Relaxed structures from a DFT study of an O vacancy in a stack of amorphous HfO2 between TaN(001) electrodes with 4.8 more O per nm²

They can include metastable forms and reference structures, such as a clean host or a free molecule. Learned potentials proposed many of the starting structures, and made any amorphous part.

A periodic cell (Hf57N65O125Ta65), relaxed in r2SCAN:
312
Lattice="11.2093 0 0 0 11.2093 0 -0.2153 0.2225 28.7962" pbc="T T T"
Ta 10.713 0.186 0.046
N 5.808 1.315 0.04
Ta 7.07 6.293 0.027
Ta 3.651 1.14 0.058
Ta 7.861 1.897 0.102
Ta 1.046 2.773 0.128
Ta 5.481 3.566 0.061
Ta 9.641 4.315 0.124
Ta 1.911 9.768 0.091
N 4.112 10.164 0.12
N 8.358 10.812 0.109
N 3.247 3.248 0.183
N 0.557 4.881 0.247
N 5.008 5.721 0.18
N 9.231 6.606 0.235
N 6.815 8.365 0.203
N 11.013 9.25 0.203
N 2.305 7.625 0.252
N 2.822 5.425 1.558
N 0.182 7.056 2.028
N 6.191 10.388 2.012
Ta 1.585 0.523 2.094
N 3.673 1.276 2.147
Ta 10.242 2.347 2.073
Ta 7.631 3.934 2.062
N 4.54 7.988 2.112
N 8.94 8.776 2.093
N 7.027 6.079 2.243
Ta 5.872 1.346 2.304
N 8.085 1.783 2.309
Ta 3.161 3.473 2.324
N 5.41 3.576 2.3
N 2.034 9.525 2.274
Ta 4.069 10.251 2.263
Ta 8.288 10.816 2.274
N 10.56 0.119 2.368
N 1.139 2.763 2.401
Ta 0.813 5.006 2.368
Ta 4.818 5.741 2.387
Ta 9.187 6.642 2.379
Ta 2.401 7.343 2.361
Ta 6.778 8.311 2.362
Ta 11.113 9.189 2.373
N 9.798 4.481 2.466
N 1.606 0.629 4.308
Ta 3.744 0.904 4.266
N 10.11 2.222 4.3
N 7.512 4.004 4.333
Ta 0.338 7.078 4.298
Ta 4.541 7.788 4.34
Ta 6.335 10.613 4.346
Ta 7.258 6.254 4.433
Ta 8.756 8.631 4.404
N 8.559 10.86 4.419
Ta 7.94 1.812 4.484
N 3.169 3.084 4.527
Ta 5.262 3.698 4.506
Ta 2.856 5.351 4.529
Ta 1.837 9.693 4.461
N 4.12 9.995 4.533
Ta 10.694 0.127 4.626
N 5.766 1.559 4.58
Ta 1.026 2.698 4.641
N 0.652 4.914 4.602
N 9.472 6.543 4.567
N 2.424 7.576 4.634
N 6.588 8.421 4.636
N 10.886 9.132 4.587
Ta 9.715 4.401 4.686
N 5.08 5.793 4.699
N 3.547 0.957 6.496
N 6.276 10.604 6.534
Ta 1.403 0.684 6.606
N 7.915 1.798 6.634
Ta 10.112 2.426 6.624
Ta 7.76 4.016 6.589
N 4.467 7.939 6.603
N 8.821 8.751 6.64
N 2.008 9.761 6.618
Ta 8.43 10.789 6.604
Ta 3.4 3.119 6.732
N 5.588 3.698 6.672
Ta 0.634 4.757 6.738
N 2.791 5.348 6.748
N 7.163 6.2 6.662
Ta 9.321 6.753 6.729
N 0.271 7.044 6.654
Ta 5.649 1.509 6.805
Ta 11.043 9.286 6.761
N 10.47 0.243 6.932
N 1.132 2.758 6.944
Ta 2.347 7.613 6.873
Ta 6.578 8.388 6.862
Ta 4.181 10.118 6.854
Ta 4.982 5.786 6.987
N 9.786 4.611 7.067
N 1.585 0.534 8.745
N 10.149 2.348 8.743
N 8.39 10.834 8.723
Ta 3.791 0.969 8.827
Ta 8.065 2.125 8.76
N 7.629 4.119 8.787
Ta 6.317 10.344 8.795
N 3.108 3.056 8.864
Ta 5.272 3.645 8.906
N 0.682 5.069 8.866
Ta 7.202 6.178 8.9
N 9.309 6.804 8.868
Ta 4.595 7.827 8.94
Ta 1.986 9.551 8.887
N 5.976 1.456 8.978
Ta 2.87 5.218 8.999
Ta 0.387 7.254 8.971
N 2.528 7.361 9.04
N 10.901 9.218 8.997
N 6.878 8.299 9.068
N 4.124 9.969 9.077
Ta 10.384 11.17 9.118
Ta 9.902 4.484 9.341
N 5.015 5.735 9.294
Ta 0.937 2.42 9.463
Ta 8.804 8.733 9.708
O 11.12 0.935 10.65
O 7.982 2.22 10.766
O 11.007 3.517 10.835
O 6.223 10.534 10.795
O 4.057 0.814 10.922
O 5.166 3.471 10.883
O 2.687 4.95 10.946
O 7.19 5.881 10.887
O 9.417 10.281 10.919
O 0.675 7.149 11.015
O 2.206 9.623 10.959
O 9.756 5.435 11.068
O 4.685 7.865 11.071
O 1.904 2.218 11.159
Hf 6.064 1.335 11.286
O 8.493 8.081 11.473
Hf 5.29 5.928 11.559
Hf 4.246 9.921 11.562
Hf 0.692 5.225 11.928
Hf 3.447 3.086 12.246
Hf 0.833 0.911 12.459
Hf 8.627 6.247 12.527
Hf 1.341 8.505 12.504
Hf 8.826 2.581 12.582
O 0.217 10.211 12.701
Hf 9.357 9.588 12.816
O 7.528 1.074 12.851
O 5.208 2.288 13.019
O 7.876 4.304 12.995
O 4.354 4.881 13.046
O 6.507 6.633 13.086
O 5.258 10.822 13.062
O 1.861 4.05 13.229
O 10.361 7.889 13.19
O 10.567 1.889 13.349
O 1.631 6.571 13.35
O 3.186 9.138 13.263
O 2.581 1.33 13.387
O 10.517 5.34 13.485
O 7.722 8.961 14.127
Hf 5.974 0.935 14.248
O 9.434 10.823 14.439
Hf 3.002 5.22 14.553
O 8.528 2.61 14.713
O 4.273 6.973 14.663
O 8.461 6.259 14.802
Hf 6.312 7.572 14.818
O 1.2 8.596 14.82
Hf -0.11 6.756 14.851
Hf 7.442 4.328 15.024
O 0.672 0.44 15.177
O 3.344 3.211 15.161
Hf 3.289 8.568 15.332
Hf 2.544 1.211 15.396
Hf 9.984 1.406 15.454
O 4.469 0.694 15.616
O 5.193 9.239 15.688
O 7.078 0.172 15.779
O 1.649 6.203 15.851
O 10.043 8.353 15.875
Hf 8.354 9.788 15.924
O 6.148 3.073 15.951
O 6.32 5.902 16.085
O -0.094 2.871 16.249
Hf 0.393 9.823 16.181
O 2.537 10.309 16.487
O 10.544 5.761 16.734
O 7.384 8.105 16.656
O 3.76 5.153 16.775
O 9.904 10.846 16.849
O 8.416 4.356 16.855
Hf 8.629 6.504 16.901
Hf 4.326 3.234 16.977
Hf 5.509 10.773 17.078
O 2.669 2.003 17.26
O 3.525 7.676 17.251
O 8.974 1.825 17.476
Hf 10.395 3.92 17.679
Hf 2.127 6.227 17.849
O 5.429 1.589 17.864
Hf 5.262 6.415 17.859
O 0.868 8.868 17.906
O 7.249 10.213 17.942
Hf 7.239 2.775 18.059
O 0.801 0.475 18.173
O 1.262 4.346 18.404
O 5.741 4.29 18.417
O 9.453 7.627 18.389
O 7.357 6.318 18.648
Hf 2.316 10.289 18.733
Hf 10.052 0.465 18.758
O 4.466 10.611 18.825
Hf 1.698 2.305 18.996
O 10.871 2.454 19.149
O 5.638 8.095 19.111
Hf 7.675 8.546 19.096
O 3.659 3.089 19.232
O 3.751 5.938 19.178
O 8.535 3.733 19.329
O 0.999 6.788 19.521
O 9.377 9.878 19.495
Hf 10.894 8.403 19.6
Hf 4.723 1.329 19.846
O 6.82 1.643 19.799
O 2.69 0.807 19.991
O 0.747 10.088 20.13
O 2.94 8.987 20.163
O 10.333 5.022 20.345
Hf 4.547 4.512 20.381
Hf 8.217 5.44 20.4
O 9.205 1.202 20.463
O 8.503 7.407 20.766
Hf 4.86 9.078 20.79
Hf 10.042 2.974 21.003
O 7.071 9.482 20.973
Hf 1.121 5.411 21.06
O 1.05 3.185 21.214
O 6.355 4.945 21.239
Hf 7.513 0.379 21.291
O 5.34 11.283 21.366
O 4.891 2.74 21.495
O 3.103 5.013 21.662
O 10.901 8.423 21.74
O 4.827 7.414 21.823
Hf 1.721 9.517 21.877
O 8.575 4.159 22.111
O 1.923 7.222 22.111
Hf 8.656 8.622 22.4
O 3.625 9.907 22.409
O 8.968 10.642 22.43
O 0.897 11.279 22.598
O 7.233 1.69 22.726
O 10.438 2.01 22.721
Hf 6.323 3.511 22.84
O 0.153 5.338 22.789
Hf 3.75 6.428 23.149
Hf 1.177 2.254 23.174
O 9.372 6.896 23.206
Hf 4.5 0.256 23.333
Hf 0.338 7.37 23.513
Hf 9.429 4.908 23.842
Hf 10.405 11.133 23.753
O 2.89 1.343 23.897
O 4.807 4.717 23.864
O 7.457 8.4 24.042
O 1.514 9.029 24.023
O 6.287 10.819 24.021
O 10.09 9.091 24.216
O 5.305 2.129 24.341
O 2.064 3.72 24.327
O 7.55 3.529 24.547
O 4.586 7.931 24.534
O 2.184 6.605 24.598
O 9.066 1 24.821
O 10.595 3.656 24.841
O 0.534 1.159 24.955
Hf 7.128 1.34 25.048
O 3.8 10.41 25.027
O 10.743 6.313 25.102
O 8.232 5.81 25.168
Hf 6.099 9.264 25.329
Hf 3.892 3.398 25.356
Hf 9.018 7.678 25.36
Hf 2.887 8.417 25.516
Hf 0.977 4.89 25.681
Hf 2.267 0.368 25.759
Hf 10.071 2.228 26.352
Hf 7.318 4.496 26.433
O 6.378 11.176 26.517
O 2.876 4.71 26.558
O 7.864 8.941 26.555
O 3.375 1.713 26.664
O 7.84 2.307 26.766
O 5.355 3.789 26.78
O 1.918 9.851 26.795
O 0.641 3.232 26.924
O 10.37 0.324 26.951
O 6.699 6.396 26.967
O 1.067 6.486 27.089
O 3.534 7.24 27.076
O 10.083 8.039 27.078
O 5.078 9.129 27.089
Ta 2.643 5.83 28.272
Ta 8.741 8.926 28.409
Ta 5.994 10.583 28.358
N 1.366 0.934 28.58
N 9.811 2.489 28.583
N 7.332 4.326 28.64
Ta -0.024 7.235 28.601
Ta 4.348 8.128 28.706

A periodic cell (Hf57N65O125Ta65), relaxed in r2SCAN:
312
Lattice="11.2093 0 0 0 11.2093 0 -0.2153 0.2225 28.7962" pbc="T T T"
Ta 10.703 0.119 0.093
Ta 3.623 1.066 0.081
N 5.834 1.303 0.093
Ta 7.906 1.911 0.104
Ta 1.194 2.772 0.061
Ta 5.498 3.642 0.143
Ta 7.069 6.167 0.078
Ta 1.973 9.805 0.095
N 8.334 10.754 0.088
N 3.28 3.182 0.225
N 0.696 4.893 0.168
N 4.98 5.715 0.185
N 6.819 8.31 0.225
N 11.015 9.229 0.208
N 4.139 10.13 0.156
N 9.225 6.615 0.267
N 2.317 7.656 0.268
N 2.829 5.424 1.575
Ta 10.155 2.332 1.937
N 0.182 7.01 2.024
N 6.189 10.375 2.043
Ta 1.606 0.53 2.09
Ta 7.51 3.922 2.072
N 4.546 7.971 2.127
N 8.948 8.775 2.106
N 3.711 1.247 2.18
Ta 5.916 1.322 2.316
N 8.071 1.783 2.316
N 1.105 2.745 2.32
Ta 3.18 3.452 2.335
N 9.737 4.464 2.341
N 7.016 6.09 2.315
N 2.013 9.525 2.307
Ta 4.058 10.221 2.311
Ta 8.29 10.809 2.271
N 10.58 0.103 2.366
N 5.363 3.556 2.379
Ta 0.838 4.979 2.352
Ta 4.805 5.737 2.422
Ta 9.18 6.649 2.402
Ta 2.393 7.35 2.375
Ta 6.791 8.319 2.366
Ta 11.107 9.14 2.372
N 10.137 2.248 4.227
N 1.573 0.604 4.303
Ta 3.714 0.872 4.309
N 7.497 3.987 4.344
Ta 0.358 7.056 4.292
Ta 4.536 7.787 4.367
Ta 8.755 8.607 4.41
Ta 6.341 10.613 4.356
N 8.548 10.833 4.409
Ta 7.997 1.81 4.517
N 3.164 3.063 4.521
Ta 5.244 3.694 4.545
Ta 2.854 5.337 4.534
Ta 7.287 6.222 4.483
Ta 1.862 9.675 4.512
Ta 10.658 0.14 4.625
N 5.771 1.555 4.579
Ta 1.024 2.676 4.625
N 0.645 4.882 4.561
N 9.5 6.53 4.558
N 6.591 8.395 4.628
N 10.898 9.127 4.554
N 4.136 9.97 4.574
Ta 9.702 4.384 4.657
N 5.084 5.795 4.71
N 2.427 7.557 4.662
N 3.529 0.944 6.512
N 6.306 10.594 6.544
Ta 1.393 0.671 6.609
Ta 10.116 2.408 6.611
Ta 7.758 4.009 6.589
N 0.248 7.046 6.634
N 4.46 7.932 6.617
N 8.82 8.752 6.638
Ta 8.47 10.823 6.609
N 7.902 1.806 6.664
Ta 3.382 3.106 6.736
N 5.579 3.681 6.703
Ta 0.613 4.756 6.707
N 2.779 5.337 6.75
N 7.154 6.184 6.686
Ta 9.314 6.733 6.713
Ta 11.025 9.303 6.704
N 2.01 9.754 6.668
Ta 5.64 1.484 6.8
N 1.127 2.754 6.92
Ta 2.321 7.591 6.897
Ta 6.585 8.383 6.862
Ta 4.204 10.11 6.861
N 10.489 0.243 6.966
N 9.777 4.597 7.047
Ta 4.978 5.794 6.999
N 10.161 2.342 8.737
N 8.4 10.835 8.726
N 1.572 0.523 8.756
Ta 3.783 0.961 8.832
Ta 8.084 2.116 8.774
N 7.632 4.108 8.785
N 0.677 5.069 8.832
Ta 6.321 10.337 8.8
N 3.095 3.046 8.869
Ta 5.248 3.632 8.912
Ta 7.211 6.178 8.905
N 9.313 6.796 8.854
Ta 4.593 7.815 8.95
Ta 2.003 9.533 8.906
N 5.977 1.457 8.975
Ta 2.863 5.218 8.997
Ta 0.413 7.236 8.962
N 10.924 9.215 8.952
N 2.546 7.358 9.078
N 6.877 8.292 9.072
N 4.131 9.962 9.087
Ta 10.396 11.167 9.153
Ta 9.899 4.483 9.337
N 5.021 5.723 9.303
Ta 0.948 2.419 9.47
Ta 8.813 8.725 9.687
O 11.108 0.951 10.674
O 7.984 2.218 10.772
O 11.026 3.529 10.821
O 6.232 10.536 10.801
O 4.058 0.803 10.923
O 5.161 3.454 10.888
O 2.663 4.933 10.942
O 7.203 5.873 10.89
O 9.452 10.268 10.904
O 0.674 7.147 11.017
O 2.207 9.619 10.966
O 9.761 5.432 11.066
O 4.695 7.862 11.08
O 1.906 2.206 11.169
Hf 6.061 1.336 11.284
O 8.507 8.083 11.461
Hf 5.304 5.931 11.562
Hf 4.252 9.917 11.564
Hf 0.693 5.226 11.932
Hf 3.446 3.087 12.255
Hf 0.832 0.916 12.484
Hf 8.636 6.25 12.527
Hf 1.342 8.501 12.51
Hf 8.822 2.579 12.596
O 0.222 10.213 12.707
Hf 9.362 9.59 12.815
O 7.529 1.068 12.851
O 5.209 2.283 13.022
O 7.88 4.307 13.002
O 4.351 4.887 13.037
O 6.518 6.637 13.088
O 5.26 10.808 13.067
O 1.86 4.05 13.238
O 10.362 7.891 13.193
O 3.186 9.137 13.265
O 2.59 1.333 13.393
O 10.57 1.912 13.359
O 1.634 6.571 13.353
O 10.517 5.344 13.489
O 7.729 8.964 14.124
Hf 5.976 0.926 14.246
O 9.44 10.83 14.436
Hf 3.004 5.225 14.555
O 8.526 2.608 14.722
O 4.277 6.977 14.665
O 8.473 6.262 14.807
Hf 6.316 7.577 14.821
O 1.203 8.593 14.824
Hf -0.111 6.756 14.859
Hf 7.45 4.334 15.033
O 0.675 0.454 15.165
O 3.358 3.218 15.157
Hf 3.293 8.575 15.332
Hf 2.552 1.213 15.4
Hf 9.992 1.423 15.471
O 4.474 0.698 15.616
O 5.196 9.244 15.688
O 7.082 0.177 15.78
O 1.645 6.191 15.853
O 10.046 8.36 15.873
Hf 8.359 9.795 15.92
O 6.155 3.083 15.96
O 6.325 5.907 16.086
Hf 0.395 9.831 16.176
O -0.104 2.88 16.294
O 2.54 10.32 16.476
O 7.385 8.113 16.654
O 3.762 5.162 16.776
O 10.548 5.768 16.755
O 9.908 10.854 16.845
O 8.421 4.36 16.865
Hf 8.63 6.51 16.905
Hf 4.333 3.245 16.976
Hf 5.511 10.779 17.081
O 2.672 2.022 17.255
O 3.519 7.684 17.251
O 8.966 1.818 17.488
Hf 10.387 3.941 17.729
O 5.423 1.595 17.862
Hf 2.129 6.236 17.85
Hf 5.264 6.416 17.865
O 0.867 8.877 17.897
O 7.248 10.22 17.942
Hf 7.238 2.773 18.059
O 0.807 0.48 18.155
O 5.738 4.298 18.422
O 1.272 4.356 18.444
O 9.45 7.639 18.383
O 7.359 6.32 18.648
Hf 2.315 10.291 18.728
Hf 10.057 0.461 18.761
O 4.466 10.619 18.823
Hf 1.703 2.304 18.987
O 5.633 8.095 19.112
Hf 7.669 8.55 19.09
O 10.881 2.445 19.169
O 3.66 3.094 19.246
O 3.753 5.941 19.182
O 8.529 3.728 19.335
O 1.003 6.807 19.515
O 9.373 9.88 19.49
Hf 10.889 8.414 19.599
Hf 4.716 1.335 19.846
O 6.801 1.657 19.801
O 2.685 0.81 19.981
O 0.744 10.098 20.119
O 2.943 8.996 20.161
O 10.337 5.014 20.287
O 9.179 1.203 20.441
Hf 4.555 4.516 20.39
Hf 8.231 5.443 20.402
O 8.499 7.415 20.753
Hf 4.856 9.079 20.802
Hf 10.037 2.957 21.012
Hf 1.123 5.415 21.038
O 7.051 9.485 20.964
O 6.372 4.938 21.248
Hf 7.493 0.39 21.289
O 1.014 3.214 21.285
O 5.325 11.297 21.368
O 4.894 2.753 21.518
O 3.108 5.024 21.667
O 10.897 8.441 21.735
O 4.824 7.417 21.839
Hf 1.721 9.521 21.876
O 8.619 4.184 22.124
O 1.928 7.241 22.119
Hf 8.622 8.623 22.392
O 3.625 9.918 22.416
O 8.944 10.63 22.398
O 0.912 11.249 22.604
O 7.227 1.707 22.718
O 10.415 1.911 22.673
O 0.129 5.402 22.733
Hf 6.322 3.523 22.861
Hf 3.736 6.429 23.156
O 9.351 6.899 23.181
Hf 4.462 0.298 23.326
Hf 1.104 2.372 23.291
Hf 0.313 7.382 23.497
Hf 10.41 11.125 23.68
O 2.844 1.382 23.912
O 4.839 4.74 23.891
Hf 9.447 4.932 23.86
O 7.412 8.432 24.027
O 1.493 9.025 24.036
O 6.253 10.854 24.015
O 10.052 9.075 24.208
O 5.305 2.155 24.358
O 2.144 3.803 24.375
O 4.544 7.942 24.549
O 7.618 3.476 24.57
O 10.836 3.576 24.562
O 2.155 6.595 24.609
O 9.059 0.982 24.781
O 0.494 1.108 24.98
O 8.089 5.849 25.014
O 3.795 10.427 25.026
Hf 7.128 1.335 25.061
O 10.701 6.284 25.077
Hf 8.952 7.676 25.339
Hf 6.042 9.291 25.31
Hf 3.943 3.433 25.419
Hf 2.836 8.41 25.527
Hf 0.986 4.925 25.718
Hf 2.275 0.392 25.758
Hf 10.057 2.35 26.148
Hf 7.397 4.503 26.426
O 7.821 8.961 26.543
O 6.347 11.205 26.517
O 2.86 4.738 26.626
O 3.392 1.712 26.69
O 7.893 2.246 26.814
O 5.419 3.809 26.792
O 1.911 9.872 26.798
O 0.68 3.137 26.909
N 9.538 4.35 26.859
O 6.807 6.393 26.998
O 1.068 6.6 27.042
O 10.222 0.621 27.084
O 3.549 7.267 27.094
O 10.011 8.017 27.077
O 5.097 9.148 27.107
Ta 2.592 5.889 28.294
Ta 8.673 8.902 28.395
Ta 6.015 10.619 28.355
N 1.315 0.931 28.568
N 7.438 4.282 28.645
Ta -0.005 7.295 28.611
Ta 9.593 4.748 28.716
Ta 4.401 8.117 28.707

A periodic cell (Hf57N65O125Ta65), relaxed in r2SCAN:
312
Lattice="11.2093 0 0 0 11.2093 0 -0.2153 0.2225 28.7962" pbc="T T T"
Ta 3.673 1.127 0.029
N 5.864 1.345 0.046
Ta 5.55 3.64 0.044
Ta 10.795 0.127 0.058
Ta 7.932 1.894 0.093
Ta 1.119 2.75 0.114
N 5.114 5.742 0.099
Ta 7.251 6.209 0.08
Ta 1.991 9.764 0.084
N 4.165 10.173 0.106
N 8.411 10.808 0.1
N 3.323 3.241 0.159
Ta 9.743 4.305 0.184
N 2.354 7.624 0.248
N 6.904 8.318 0.208
N 11.069 9.192 0.218
N 0.646 4.87 0.252
N 9.336 6.603 0.294
N 2.904 5.419 1.532
Ta 7.662 3.946 2.043
N 6.248 10.379 1.998
Ta 1.648 0.54 2.061
N 3.739 1.27 2.125
Ta 10.285 2.328 2.07
N 0.256 7.036 2.067
N 4.606 7.98 2.093
N 8.998 8.778 2.124
N 10.609 0.116 2.346
Ta 5.933 1.34 2.299
N 8.132 1.78 2.282
Ta 3.235 3.464 2.302
N 5.474 3.57 2.28
N 7.088 6.076 2.281
Ta 6.852 8.301 2.341
N 2.078 9.526 2.268
Ta 4.115 10.251 2.263
Ta 8.347 10.799 2.285
N 1.196 2.762 2.379
N 9.853 4.495 2.438
Ta 0.903 4.996 2.368
Ta 4.886 5.744 2.369
Ta 9.255 6.655 2.405
Ta 2.462 7.326 2.358
Ta 11.153 9.17 2.397
N 1.664 0.637 4.265
Ta 3.789 0.898 4.254
N 10.139 2.214 4.289
N 7.556 3.998 4.314
Ta 0.338 7.127 4.335
Ta 4.575 7.787 4.317
Ta 6.374 10.606 4.333
Ta 7.307 6.262 4.44
Ta 8.811 8.659 4.423
N 8.61 10.876 4.418
Ta 7.951 1.791 4.46
N 3.22 3.079 4.516
Ta 5.306 3.707 4.479
Ta 2.898 5.338 4.516
Ta 1.869 9.691 4.452
N 4.158 9.987 4.524
Ta 10.767 0.138 4.588
N 5.792 1.558 4.578
Ta 1.072 2.708 4.608
N 0.689 4.935 4.586
N 9.496 6.543 4.611
N 2.45 7.568 4.603
N 6.632 8.414 4.622
Ta 9.756 4.38 4.681
N 5.121 5.797 4.68
N 10.921 9.177 4.668
N 3.586 0.954 6.487
N 6.285 10.609 6.521
Ta 1.455 0.685 6.573
N 7.95 1.792 6.618
Ta 10.146 2.423 6.612
Ta 7.789 4.006 6.584
N 4.502 7.935 6.596
N 2.046 9.76 6.607
Ta 8.411 10.785 6.591
Ta 3.431 3.123 6.728
N 5.618 3.705 6.652
Ta 0.661 4.753 6.731
N 2.822 5.351 6.737
N 7.199 6.202 6.664
N 0.326 7.019 6.676
N 8.858 8.77 6.671
Ta 5.675 1.522 6.801
Ta 9.355 6.784 6.774
Ta 2.403 7.618 6.825
N 10.5 0.203 6.871
N 1.166 2.754 6.905
Ta 6.603 8.387 6.853
Ta 11.11 9.227 6.886
Ta 4.212 10.109 6.853
N 9.808 4.618 7.034
Ta 5.006 5.778 6.98
N 1.605 0.556 8.724
N 10.169 2.34 8.726
N 8.404 10.841 8.716
Ta 3.8 0.968 8.821
Ta 8.084 2.121 8.752
N 7.651 4.122 8.783
Ta 6.327 10.357 8.793
N 3.121 3.055 8.861
Ta 5.288 3.655 8.899
N 0.699 5.011 8.867
Ta 7.213 6.178 8.902
N 9.318 6.778 8.908
Ta 4.602 7.836 8.925
Ta 1.941 9.582 8.882
N 5.987 1.466 8.973
Ta 2.881 5.2 8.996
Ta 0.337 7.245 8.976
N 2.491 7.37 8.966
N 6.888 8.308 9.061
N 10.875 9.206 9.109
N 4.103 9.971 9.06
Ta 10.408 11.171 9.055
Ta 9.896 4.472 9.347
N 5.018 5.745 9.277
Ta 0.939 2.437 9.463
Ta 8.803 8.757 9.749
O -0.066 0.908 10.616
O 7.984 2.211 10.762
O 10.988 3.498 10.846
O 6.202 10.543 10.789
O 4.048 0.817 10.914
O 5.167 3.482 10.887
O 2.711 4.969 10.946
O 7.164 5.873 10.889
O 0.666 7.123 11.015
O 2.18 9.629 10.954
O 9.328 10.29 10.968
O 9.729 5.403 11.081
O 4.661 7.861 11.057
O 1.898 2.229 11.155
Hf 6.057 1.346 11.272
O 8.47 8.06 11.493
Hf 4.222 9.906 11.547
Hf 5.259 5.911 11.554
Hf 0.669 5.214 11.939
Hf 3.433 3.082 12.25
Hf 0.812 0.891 12.434
Hf 8.59 6.227 12.532
Hf 1.311 8.497 12.5
Hf 8.805 2.582 12.582
O 0.185 10.198 12.704
Hf 9.322 9.572 12.838
O 7.49 1.09 12.859
O 5.173 2.257 13.017
O 7.83 4.295 12.998
O 4.343 4.868 13.065
O 6.468 6.632 13.083
O 5.227 10.761 13.07
O 1.847 4.047 13.224
O 10.344 7.874 13.189
O 10.533 1.843 13.33
O 3.15 9.122 13.255
O 2.541 1.328 13.395
O 1.603 6.562 13.356
O 10.491 5.324 13.491
O 7.684 8.963 14.143
Hf 5.925 0.887 14.236
O 9.4 10.809 14.459
Hf 2.977 5.219 14.561
O 8.522 2.622 14.718
O 4.24 6.974 14.673
O 8.413 6.253 14.805
Hf 11.071 6.752 14.848
Hf 6.281 7.564 14.82
O 1.171 8.589 14.83
Hf 7.403 4.318 15.029
O 0.638 0.41 15.197
O 3.307 3.215 15.179
Hf 3.26 8.576 15.333
Hf 2.493 1.226 15.409
Hf 9.947 1.371 15.438
O 4.426 0.707 15.625
O 5.16 9.247 15.696
O 7.045 0.177 15.781
O 1.616 6.192 15.855
O 10.005 8.351 15.876
O 6.126 3.078 15.985
Hf 8.311 9.783 15.951
O -0.075 2.853 16.135
O 6.281 5.9 16.1
Hf 0.351 9.803 16.194
O 2.499 10.301 16.511
O 10.501 5.765 16.708
O 7.344 8.097 16.657
O 3.728 5.152 16.794
O 8.385 4.357 16.86
Hf 8.586 6.502 16.916
O 9.866 10.842 16.881
Hf 4.296 3.23 16.994
Hf 5.469 10.784 17.085
O 2.646 1.992 17.281
O 3.483 7.673 17.25
O 8.979 1.862 17.478
Hf 10.402 3.88 17.551
O 5.421 1.597 17.89
Hf 2.073 6.233 17.856
Hf 5.214 6.422 17.865
O 0.817 8.868 17.934
O 7.203 10.203 17.936
Hf 7.224 2.797 18.086
O 0.768 0.504 18.202
O 1.201 4.347 18.328
O 5.715 4.292 18.446
O 9.408 7.641 18.396
O 7.306 6.335 18.664
Hf 2.274 10.307 18.736
Hf 10.036 0.474 18.791
O 4.43 10.613 18.836
Hf 1.672 2.324 19.031
O 10.832 2.5 19.109
O 5.583 8.107 19.125
Hf 7.62 8.552 19.121
O 3.63 3.092 19.23
O 3.688 5.947 19.184
O 8.53 3.8 19.357
O 9.312 9.902 19.516
O 0.932 6.778 19.556
Hf 10.825 8.413 19.633
O 6.86 1.594 19.81
Hf 4.723 1.331 19.865
O 2.673 0.812 20.016
O 0.673 10.12 20.128
O 2.863 9.006 20.17
Hf 4.478 4.528 20.39
Hf 8.099 5.477 20.454
O 9.273 1.191 20.576
O 10.262 5.102 20.639
O 8.46 7.431 20.77
Hf 4.793 9.118 20.787
Hf 9.996 3.063 20.928
O 7.033 9.472 21.008
O 1.074 3.182 21.131
Hf 1.115 5.481 21.146
O 6.232 5.04 21.239
Hf 7.561 0.325 21.33
O 5.314 11.263 21.375
O 4.884 2.749 21.469
O 3.064 5.068 21.698
O 4.785 7.468 21.84
O 10.857 8.46 21.782
Hf 1.623 9.566 21.876
O 8.325 4.116 22.098
O 1.885 7.337 22.166
O 3.527 9.918 22.415
O 0.594 0.184 22.54
Hf 8.584 8.542 22.494
O 8.973 10.558 22.564
O 7.184 1.633 22.731
Hf 6.304 3.502 22.823
O 10.404 2.771 22.861
O 0.332 5.368 22.971
Hf 1.127 2.201 23.096
O 9.388 6.781 23.109
Hf 3.741 6.496 23.175
Hf 4.49 0.232 23.343
Hf 9.596 4.768 23.633
Hf 0.259 7.431 23.606
O 2.781 1.186 23.818
O 4.766 4.727 23.864
O 6.296 10.756 24.006
Hf 10.434 10.84 23.979
O 7.374 8.207 24.101
O 1.292 9.257 24.071
O 5.189 2.047 24.32
O 9.939 8.883 24.327
O 2.002 3.612 24.36
O 4.564 7.939 24.549
O 7.349 3.32 24.583
O 2.138 6.742 24.612
O 9.088 0.901 24.796
O 0.478 1.162 24.942
O 8.187 5.53 24.885
Hf 7.133 1.291 25.004
O 3.81 10.396 25.061
O 10.376 3.775 25.166
O 10.676 6.311 25.15
Hf 3.894 3.434 25.348
Hf 6.11 9.257 25.35
Hf 8.829 7.375 25.475
Hf 2.872 8.447 25.545
Hf 2.262 0.386 25.739
Hf 0.925 4.87 25.697
Hf 10.132 2.104 26.361
Hf 7.374 4.399 26.359
O 2.871 4.748 26.517
O 7.893 9.011 26.527
O 6.363 11.195 26.527
O 3.395 1.72 26.631
O 7.956 2.282 26.748
O 5.402 3.862 26.744
O 1.923 9.864 26.799
O 0.716 3.177 26.922
O 7.247 6.443 26.913
O 10.416 11.39 26.943
O 1.064 6.494 27.081
O 3.542 7.269 27.053
O 10.035 7.991 27.085
O 5.146 9.093 27.119
Ta 2.656 5.852 28.252
Ta 8.731 8.973 28.357
Ta 6.044 10.584 28.373
N 1.411 0.912 28.537
N 9.892 2.452 28.562
N 7.461 4.273 28.572
Ta -0.026 7.241 28.581
Ta 4.404 8.094 28.713
